Relaxed structures: Pbcn CaNb2O6(010) on P2/c Lu2WO6(101)

1 cell of CaNb2O6(010) on 1 of Lu2WO6(101), with [001] along [010]; the film is strained by +0.0% and −0.6% in the plane and +0.5% along its normal. The learned potential PET-MAD placed the film on the substrate, for up to three pairs of terminations. DFT then relaxed up to 6 Å on each side of the interface, with the rest of the substrate held and the rest of the film rigid, and the same atoms of each slab alone.

The interface (14 Ca, 28 Lu, 28 Nb, 168 O and 14 W atoms), relaxed in r2SCAN+rVV10:
252
Lattice="5.2086 0 0 0 14.8851 0 0 0 51.84" pbc="T T F"
O 2.991 2.24 6.623
O 0.14 6.966 6.829
O 0.239 1.156 6.931
O 2.94 9.695 6.902
O 2.598 14.404 6.881
O 4.887 11.633 6.992
W 3.765 0.77 7.48
Lu 1.447 8.275 7.747
Lu 4.197 5.746 7.918
Lu 1.006 13.185 7.987
Lu 1.475 2.615 8.051
W 3.898 10.627 8.089
O 0.337 4.303 8.642
O 4.512 14.278 8.645
O 5.159 9.408 8.733
O 2.472 6.706 8.799
O 2.625 11.857 8.753
O 3.242 1.659 9.032
O 2.792 4.307 9.45
O 2.664 9.352 9.476
O 5.147 11.844 9.572
O 5.133 6.579 9.654
O 1.838 14.3 9.731
O 0.645 1.72 9.819
W 1.397 5.453 10.058
Lu 3.677 13.162 10.362
Lu 4.192 2.97 10.634
Lu 1.234 10.488 10.581
Lu 3.613 7.866 10.661
W 1.286 0.524 11.089
O 0.748 4.263 11.276
O 1.938 6.59 11.38
O 5.044 9.162 11.616
O 5.064 14.34 11.569
O 2.678 1.754 11.687
O 2.817 11.589 11.688
O 2.411 14.234 12.198
O 0.185 1.783 12.304
O 2.504 9.187 12.28
O 3.386 4.293 12.386
O 0.165 11.478 12.387
O 4.481 6.648 12.488
W 3.932 10.377 12.854
Lu 1.641 3.17 13.138
Lu 3.966 0.46 13.305
Lu 0.957 7.903 13.305
Lu 1.641 12.636 13.471
W 3.932 5.429 13.755
O 4.481 9.158 14.121
O 0.165 4.328 14.222
O 3.386 11.513 14.223
O 2.504 6.619 14.329
O 0.185 14.023 14.305
O 2.411 1.572 14.411
O 2.797 4.208 14.885
O 5.023 6.642 14.991
O 2.705 14.046 14.967
O 5.043 1.452 15.074
O 1.823 9.152 15.073
O 0.727 11.507 15.175
W 1.277 0.351 15.541
Lu 3.568 8.029 15.825
Lu 1.242 5.32 15.991
Lu 4.252 12.762 15.991
Lu 3.568 2.61 16.158
W 1.277 10.288 16.442
O 0.727 14.017 16.808
O 1.823 1.487 16.91
O 5.043 9.187 16.909
O 5.023 3.997 16.992
O 2.705 11.478 17.016
O 2.797 6.431 17.098
O 2.411 9.067 17.572
O 2.504 4.02 17.654
O 0.185 11.502 17.678
O 0.165 6.311 17.761
O 3.386 14.012 17.76
O 4.481 1.481 17.861
W 3.932 5.21 18.228
Lu 1.641 12.889 18.512
Lu 0.957 2.737 18.678
Lu 3.966 10.179 18.678
Lu 1.641 7.469 18.845
W 3.932 0.263 19.129
O 4.481 3.992 19.495
O 3.386 6.346 19.596
O 0.165 14.047 19.595
O 2.511 1.457 19.7
O 0.185 8.856 19.679
O 2.42 11.284 19.785
O 2.786 13.929 20.243
O 5.037 1.485 20.359
O 1.837 3.991 20.44
O 2.674 8.862 20.402
O 5.079 11.171 20.45
O 0.698 6.33 20.516
W 1.269 10.053 20.962
Lu 3.576 2.865 21.213
Lu 1.268 0.186 21.362
Lu 4.224 7.53 21.353
Lu 3.599 12.372 21.465
W 1.274 5.125 21.791
O 0.564 8.916 22.248
O 5.073 4.007 22.297
O 1.929 11.18 22.296
O 5.092 13.699 22.333
O 2.849 1.25 22.439
O 2.606 6.347 22.388
O 2.434 3.92 22.944
O 0.077 6.346 22.979
O 2.587 13.708 23.015
O 0.226 1.115 23.173
O 4.659 11.245 23.165
O 3.063 8.898 23.27
W 3.998 0.012 23.609
Lu 3.99 4.993 24.106
Lu 1.359 7.623 24.088
Lu 1.097 12.54 24.092
Lu 1.645 2.367 24.235
W 3.897 10.105 24.287
O 3.347 1.128 24.913
O 4.627 13.734 24.869
O 4.964 8.804 25.044
O 2.678 11.17 25.047
O 0.091 3.579 25.051
O 2.698 6.381 25.121
O 2.819 3.59 25.684
O 0.002 6.347 25.708
O 0.144 11.126 25.726
O 1.972 13.697 25.868
O 2.23 8.722 26.08
O 0.704 1.379 26.157
Nb 4.244 2.587 26.458
Nb 3.796 7.299 26.484
Ca 3.823 12.529 26.81
Ca 1.385 4.955 26.914
Nb 0.993 9.935 26.985
Nb 1.602 0.038 27.165
O 3.275 1.167 27.519
O 4.713 8.757 27.559
O 4.791 3.667 27.769
O 3.149 6.277 27.788
O 2.382 10.957 27.786
O 0.114 13.915 27.872
O 5.058 11.026 28.454
O 2.726 13.846 28.581
O 2.173 3.667 28.763
O 0.521 6.306 28.76
O 0.688 1.156 29.013
O 1.981 8.813 28.956
Nb 3.651 9.961 29.248
Nb 4.191 0.021 29.305
Ca 3.945 4.987 29.552
Ca 1.282 12.414 29.756
Nb 1.594 2.547 30.015
Nb 1.063 7.459 29.998
O 3.276 1.382 30.326
O 4.584 8.643 30.305
O 3.119 11.128 30.486
O 4.739 13.758 30.557
O 0.102 3.541 30.717
O 2.558 6.474 30.704
O 2.683 3.54 31.47
O 5.173 6.469 31.474
O 0.513 11.135 31.627
O 2.132 13.757 31.631
O 0.664 1.386 31.883
O 1.982 8.621 31.886
Nb 4.186 2.557 32.161
Nb 3.669 7.45 32.161
Ca 3.928 12.447 32.373
Ca 1.325 5.003 32.675
Nb 1.581 0.009 32.886
Nb 1.062 10 32.886
O 3.265 1.18 33.164
O 4.583 8.834 33.161
O 4.734 3.695 33.418
O 3.118 6.315 33.419
O 2.567 10.983 33.577
O 0.075 13.913 33.577
O 5.172 10.982 34.353
O 2.678 13.914 34.355
O 2.129 3.692 34.512
O 0.514 6.314 34.514
O 0.658 1.182 34.766
O 1.98 8.831 34.766
Nb 4.184 0.009 35.043
Nb 3.665 10 35.042
Ca 3.925 5.003 35.256
Ca 1.32 12.447 35.557
Nb 1.581 2.556 35.771
Nb 1.064 7.452 35.771
O 3.267 1.386 36.047
O 4.583 8.618 36.043
O 3.119 11.137 36.301
O 4.735 13.758 36.301
O 0.078 3.54 36.459
O 2.567 6.468 36.461
O 2.683 3.54 37.235
O 5.173 6.469 37.238
O 0.513 11.135 37.392
O 2.132 13.757 37.396
O 0.664 1.386 37.647
O 1.982 8.621 37.65
Nb 4.186 2.557 37.926
Nb 3.669 7.45 37.926
Ca 3.928 12.447 38.138
Ca 1.325 5.003 38.44
Nb 1.581 0.009 38.651
Nb 1.062 10 38.651
O 3.265 1.18 38.929
O 4.583 8.834 38.925
O 4.734 3.695 39.182
O 3.118 6.315 39.183
O 2.567 10.983 39.342
O 0.075 13.913 39.342
O 5.155 10.982 40.11
O 2.697 13.913 40.113
O 2.108 3.73 40.29
O 0.536 6.28 40.287
O 0.623 1.211 40.474
O 2.017 8.801 40.474
Nb 4.166 0.032 40.824
Nb 3.683 9.978 40.822
Ca 3.925 5.01 40.986
Ca 1.32 12.45 41.303
Nb 1.476 2.598 41.511
Nb 1.164 7.412 41.511
O 3.159 1.37 41.814
O 4.69 8.635 41.81
O 3.075 11.094 42.08
O 4.782 13.805 42.082
O 5.204 3.559 42.218
O 2.642 6.45 42.225
O 2.577 3.503 43.067
O 0.064 6.505 43.064
O 0.406 11.246 43.116
O 2.241 13.649 43.115
O 0.451 1.339 43.211
O 2.197 8.673 43.212
Nb 4.059 2.467 43.73
Nb 3.795 7.545 43.731
Ca 3.926 12.449 43.953
Nb 1.477 0.037 44.135
Nb 1.171 9.975 44.138
Ca 1.325 5.012 44.155
O 2.982 1.171 44.722
O 4.877 8.837 44.721
O 4.825 3.534 44.916
O 3.034 6.477 44.92
O 2.31 10.88 45.157
O 0.339 14.016 45.155

The strained slab of Pbcn CaNb2O6(010) alone (14 Ca, 28 Nb and 84 O atoms), relaxed in r2SCAN+rVV10:
126
Lattice="5.2086 0 0 0 14.8851 0 0 0 33.6" pbc="T T F"
O 2.947 3.455 7.055
O 4.902 6.577 7.054
O 0.423 10.979 7.281
O 2.215 13.937 7.283
O 0.381 1.424 7.501
O 2.259 8.609 7.5
Ca 3.925 12.457 8.036
Nb 4.075 2.552 8.083
Nb 3.772 7.481 8.081
Ca 1.32 5.016 8.255
Nb 1.449 0.116 8.472
Nb 1.189 9.916 8.471
O 3.049 1.239 8.993
O 4.799 8.793 8.993
O 4.845 3.816 9.107
O 3.003 6.217 9.106
O 2.671 10.96 9.135
O 5.173 13.959 9.134
O 0.046 11.012 9.986
O 2.589 13.908 9.988
O 2.188 3.642 10.117
O 0.452 6.39 10.12
O 0.541 1.21 10.394
O 2.095 8.824 10.395
Nb 3.766 10.052 10.687
Nb 4.08 14.866 10.687
Ca 3.923 5.016 10.916
Ca 1.318 12.458 11.221
Nb 1.564 2.539 11.384
Nb 1.073 7.494 11.386
O 3.212 1.363 11.732
O 4.633 8.669 11.731
O 3.133 11.18 11.913
O 4.712 13.738 11.913
O 0.091 3.549 12.09
O 2.547 6.484 12.09
O 2.679 3.552 12.864
O 5.168 6.481 12.867
O 0.509 11.147 13.021
O 2.127 13.769 13.025
O 0.659 1.399 13.276
O 1.977 8.634 13.28
Nb 4.182 2.57 13.555
Nb 3.664 7.463 13.555
Ca 3.923 12.459 13.767
Ca 1.32 5.016 14.069
Nb 1.576 0.022 14.28
Nb 1.058 10.012 14.28
O 3.26 1.193 14.558
O 4.579 8.846 14.555
O 4.729 3.708 14.811
O 3.113 6.327 14.813
O 2.562 10.995 14.971
O 0.07 13.926 14.971
O 5.167 10.994 15.747
O 2.674 13.926 15.749
O 2.124 3.705 15.905
O 0.509 6.327 15.908
O 0.653 1.195 16.16
O 1.975 8.843 16.16
Nb 4.179 0.022 16.437
Nb 3.66 10.013 16.436
Ca 3.92 5.016 16.65
Ca 1.315 12.46 16.951
Nb 1.577 2.568 17.165
Nb 1.059 7.464 17.165
O 3.262 1.399 17.441
O 4.578 8.63 17.437
O 3.114 11.149 17.695
O 4.731 13.77 17.695
O 0.073 3.553 17.853
O 2.562 6.48 17.854
O 2.679 3.552 18.628
O 5.168 6.481 18.632
O 0.509 11.147 18.785
O 2.127 13.769 18.789
O 0.659 1.399 19.041
O 1.977 8.634 19.044
Nb 4.182 2.57 19.319
Nb 3.664 7.463 19.32
Ca 3.923 12.459 19.532
Ca 1.32 5.016 19.834
Nb 1.576 0.022 20.044
Nb 1.058 10.012 20.044
O 3.26 1.193 20.322
O 4.579 8.846 20.319
O 4.729 3.708 20.576
O 3.113 6.327 20.577
O 2.562 10.995 20.735
O 0.07 13.926 20.735
O 5.15 10.995 21.504
O 2.692 13.926 21.507
O 2.104 3.743 21.684
O 0.532 6.293 21.681
O 0.618 1.223 21.868
O 2.013 8.814 21.868
Nb 4.161 0.045 22.218
Nb 3.678 9.99 22.215
Ca 3.92 5.022 22.38
Ca 1.315 12.462 22.697
Nb 1.471 2.61 22.905
Nb 1.159 7.425 22.904
O 3.154 1.382 23.207
O 4.685 8.647 23.203
O 3.071 11.106 23.474
O 4.777 13.817 23.475
O 5.199 3.571 23.612
O 2.637 6.462 23.619
O 2.572 3.515 24.461
O 0.059 6.518 24.457
O 0.401 11.258 24.51
O 2.237 13.661 24.508
O 0.446 1.351 24.604
O 2.192 8.685 24.606
Nb 4.055 2.479 25.123
Nb 3.79 7.558 25.124
Ca 3.922 12.462 25.347
Nb 1.472 0.05 25.529
Ca 1.32 5.024 25.549
Nb 1.166 9.988 25.532
O 2.977 1.183 26.115
O 4.872 8.849 26.114
O 4.82 3.547 26.31
O 3.029 6.489 26.314
O 0.334 14.029 26.548
O 2.305 10.892 26.551

The interface (14 Ca, 28 Lu, 28 Nb, 168 O and 14 W atoms), relaxed in r2SCAN+rVV10:
252
Lattice="5.2086 0 0 0 14.8851 0 0 0 51.84" pbc="T T F"
O 0.003 14.455 6.543
O 2.581 0.904 6.684
O 5.133 2.241 6.851
O 2.532 4.405 6.883
O 2.77 9.547 7.01
O 4.691 11.52 6.97
W 4.18 0.821 7.411
Lu 1.743 2.764 7.834
Lu 3.926 5.226 8.035
W 3.742 10.599 8.129
Lu 0.681 13.131 8.055
Lu 1.467 8.245 8.173
O 4.979 9.341 8.745
O 2.433 11.785 8.758
O 4.326 14.359 8.827
O 3.515 1.955 8.883
O 2.643 6.695 8.899
O 0.354 4.229 8.96
O 0.108 6.708 9.367
O 2.515 9.282 9.605
O 4.926 11.771 9.565
O 1.746 14.239 9.737
O 0.8 1.724 9.79
O 2.875 4.411 9.752
W 1.37 5.447 10.138
Lu 3.564 13.221 10.46
Lu 4.298 2.932 10.64
Lu 3.667 7.785 10.694
Lu 1.172 10.566 10.66
W 1.281 0.55 11.082
O 0.731 4.371 11.448
O 1.847 6.698 11.42
O 5.031 9.175 11.624
O 5.048 14.352 11.591
O 2.697 1.733 11.689
O 2.789 11.588 11.727
O 2.411 14.234 12.227
O 0.185 1.783 12.333
O 2.504 9.187 12.309
O 3.386 4.293 12.415
O 0.165 11.478 12.416
O 4.481 6.648 12.517
W 3.932 10.377 12.883
Lu 1.641 3.17 13.167
Lu 3.966 0.46 13.334
Lu 0.957 7.903 13.334
Lu 1.641 12.636 13.5
W 3.932 5.429 13.784
O 4.481 9.158 14.15
O 0.165 4.328 14.251
O 3.386 11.513 14.252
O 0.185 14.023 14.334
O 2.411 1.572 14.44
O 2.504 6.619 14.358
O 2.797 4.208 14.914
O 5.023 6.642 15.02
O 2.705 14.046 14.996
O 5.043 1.452 15.103
O 1.823 9.152 15.102
O 0.727 11.507 15.204
W 1.277 0.351 15.57
Lu 3.568 8.029 15.854
Lu 1.242 5.32 16.02
Lu 4.252 12.762 16.02
Lu 3.568 2.61 16.187
W 1.277 10.288 16.471
O 0.727 14.017 16.837
O 1.823 1.487 16.939
O 5.043 9.187 16.938
O 5.023 3.997 17.021
O 2.705 11.478 17.045
O 2.797 6.431 17.127
O 2.411 9.067 17.601
O 2.504 4.02 17.683
O 0.185 11.502 17.707
O 0.165 6.311 17.79
O 3.386 14.012 17.789
O 4.481 1.481 17.89
W 3.932 5.21 18.257
Lu 1.641 12.889 18.541
Lu 0.957 2.737 18.707
Lu 3.966 10.179 18.707
Lu 1.641 7.469 18.874
W 3.932 0.263 19.158
O 4.481 3.992 19.524
O 3.386 6.346 19.625
O 0.165 14.047 19.625
O 2.536 1.443 19.728
O 0.185 8.856 19.708
O 2.395 11.274 19.747
O 5.062 1.494 20.344
O 2.793 13.913 20.308
O 2.691 8.884 20.408
O 4.99 11.164 20.486
O 1.859 3.933 20.618
O 0.743 6.293 20.572
W 1.281 10.13 20.94
Lu 1.205 0.14 21.344
Lu 3.699 2.825 21.387
Lu 4.293 7.634 21.357
Lu 3.633 12.404 21.599
W 1.384 5.183 21.888
O 1.788 11.382 22.175
O 2.822 6.256 22.32
O 0.683 8.979 22.253
O 2.535 1.356 22.449
O 5.058 13.764 22.465
O 0.089 3.957 22.676
O 4.97 1.413 22.951
O 0.214 6.42 23
O 2.598 3.949 23.136
O 3.311 8.754 23.239
O 2.614 13.784 23.155
O 4.406 11.365 23.524
W 3.863 0.167 23.781
Lu 1.39 2.417 23.922
Lu 1.397 7.889 24.088
Lu 0.967 12.649 24.125
Lu 4.031 5.235 24.151
W 3.682 10.013 24.512
O 1.969 10.836 24.55
O 5.151 14.509 24.926
O 2.815 1.08 24.959
O 2.512 6.315 24.973
O 5.183 9.159 25.183
O 0.148 2.374 25.73
O 2.483 8.781 25.718
O 0.097 6.206 25.776
O 2.838 13.374 25.895
O 3.214 4.165 26.113
O 0.31 11.967 26.127
O 3.549 10.7 26.429
Nb 1.697 5.556 26.574
Nb 1.499 10.398 26.611
Ca 1.508 0.29 26.86
Ca 4.165 7.969 27.104
Nb 4.382 3.009 27.177
Nb 3.817 12.598 27.215
O 0.744 4.183 27.619
O 2.939 1.915 27.8
O 2.309 6.686 27.789
O 0.728 9.264 27.78
O 5.202 13.853 27.944
O 2.167 11.63 27.97
O 0.299 1.876 28.536
O 2.656 13.918 28.588
O 4.922 6.585 28.875
O 3.288 9.192 28.912
O 3.445 4.071 29.001
O 4.737 11.713 29.102
Nb 1.75 2.919 29.31
Nb 1.205 12.911 29.384
Ca 1.472 7.964 29.628
Ca 4.094 0.409 29.819
Nb 4.344 5.443 30.107
Nb 3.776 10.39 30.14
O 0.814 4.236 30.375
O 2.294 1.771 30.546
O 2.111 11.56 30.513
O 0.672 14.082 30.642
O 2.822 6.404 30.765
O 0.08 9.373 30.811
O 0.215 6.427 31.565
O 2.705 9.357 31.569
O 4.872 1.759 31.726
O 3.254 14.023 31.722
O 3.405 4.274 31.977
O 4.722 11.509 31.981
Nb 1.718 5.445 32.256
Nb 1.201 10.338 32.256
Ca 1.46 0.449 32.468
Ca 4.066 7.891 32.771
Nb 4.321 2.897 32.981
Nb 3.803 12.888 32.981
O 0.797 4.068 33.259
O 2.115 11.721 33.256
O 2.266 6.583 33.513
O 0.65 9.202 33.514
O 2.816 1.916 33.672
O 0.099 13.87 33.672
O 2.704 13.869 34.448
O 0.21 1.916 34.45
O 4.87 6.58 34.607
O 3.255 9.202 34.609
O 3.398 4.07 34.861
O 4.72 11.718 34.861
Nb 1.716 2.897 35.138
Nb 1.197 12.888 35.137
Ca 1.457 7.891 35.351
Ca 4.06 0.45 35.652
Nb 4.322 5.444 35.866
Nb 3.804 10.339 35.866
O 0.799 4.274 36.142
O 2.115 11.505 36.138
O 2.267 1.76 36.396
O 0.65 14.025 36.396
O 2.819 6.428 36.554
O 0.099 9.355 36.556
O 0.215 6.427 37.33
O 2.705 9.357 37.333
O 4.872 1.759 37.491
O 3.254 14.023 37.487
O 3.405 4.274 37.742
O 4.722 11.509 37.745
Nb 1.718 5.445 38.021
Nb 1.201 10.338 38.021
Ca 1.46 0.449 38.233
Ca 4.066 7.891 38.535
Nb 4.321 2.897 38.746
Nb 3.803 12.888 38.746
O 0.797 4.068 39.024
O 2.115 11.721 39.021
O 2.266 6.583 39.277
O 0.65 9.202 39.279
O 2.816 1.916 39.437
O 0.099 13.87 39.437
O 0.228 1.916 40.208
O 2.687 13.87 40.206
O 4.849 6.618 40.385
O 3.277 9.168 40.382
O 3.363 4.098 40.569
O 4.758 11.689 40.57
Nb 1.698 2.92 40.919
Nb 1.215 12.866 40.917
Ca 1.457 7.897 41.081
Ca 4.061 0.452 41.398
Nb 4.216 5.485 41.606
Nb 3.905 10.3 41.606
O 0.691 4.257 41.909
O 2.222 11.523 41.905
O 2.314 1.807 42.177
O 0.607 13.981 42.175
O 2.735 6.447 42.313
O 0.174 9.337 42.32
O 4.982 1.651 43.21
O 0.109 6.391 43.162
O 2.805 9.393 43.159
O 3.146 14.133 43.211
O 3.191 4.227 43.306
O 4.937 11.561 43.307
Nb 1.591 5.354 43.825
Nb 1.326 10.433 43.826
Ca 1.458 0.452 44.048
Nb 4.218 2.925 44.23
Ca 4.066 7.899 44.25
Nb 3.911 12.863 44.233
O 0.514 4.058 44.817
O 2.409 11.724 44.816
O 2.357 6.422 45.011
O 0.566 9.364 45.016
O 3.079 2.019 45.25
O 5.05 13.767 45.252
